Relaxed point defects in MgHfTe3 (R-3)

Each is one defect in a periodic cell, named by the atoms that it adds and removes. Nearby atoms may have rearranged, and its site needn't be the most stable one. Unless it was free, the lattice is the bulk crystal's, which may come from another functional.

One interstitial Ag atom (AgHf10Mg10Te30), relaxed in r2SCAN+rVV10 with the lattice free:
51
Lattice="-7.2063 4.1527 -6.6298 -0.0064 -12.4758 -0.0042 -10.8175 -22.8757 6.6159" pbc="T T T"
Mg -7.219 -4.143 -6.435
Te -9.54 -12.557 -5.001
Te -9.587 -8.219 -5.008
Te -5.936 -6.3 -5.004
Te -9.712 -4.176 -4.985
Te -5.976 -1.971 -5.003
Te -6.12 2.059 -5.006
Hf -10.863 -14.539 -3.38
Hf -7.193 -8.291 -3.392
Hf -7.208 -12.469 -3.343
Hf -10.773 -6.255 -3.312
Te -12.103 -20.713 -1.695
Te -11.924 -16.618 -1.707
Te -8.474 -14.557 -1.741
Te -12.049 -12.576 -1.684
Te -4.778 -12.516 -1.732
Te -8.397 -10.342 -1.734
Te -4.896 -8.241 -1.688
Te -8.431 -6.323 -1.69
Te -4.706 -4.126 -1.678
Mg -14.417 -16.651 -0.257
Mg -10.88 -22.866 -0.221
Mg -7.191 -16.655 -0.216
Mg -3.592 -10.346 -0.214
Ag -7.215 -12.473 -0.031
Mg -14.422 -20.793 0.189
Mg -10.838 -14.601 0.151
Mg -3.557 -14.556 0.154
Mg -7.238 -8.292 0.154
Te -13.332 -27.064 1.604
Te -13.162 -22.938 1.645
Te -9.724 -20.821 1.616
Te -13.189 -18.611 1.624
Te -5.999 -18.624 1.628
Te -9.534 -16.706 1.626
Te -9.658 -24.907 1.666
Te -6.033 -14.605 1.672
Te -5.956 -10.39 1.679
Hf -14.423 -24.994 3.237
Hf -14.424 -29.114 3.296
Hf -7.228 -24.954 3.276
Hf -10.824 -22.829 3.316
Hf -10.823 -18.709 3.257
Hf -7.237 -16.656 3.329
Te -11.922 -33.234 4.945
Te -12.058 -29.212 4.93
Te -8.31 -27.006 4.944
Te -12.085 -24.885 4.909
Te -8.454 -22.976 4.941
Te -8.494 -18.647 4.942
Mg -10.825 -27.03 6.364
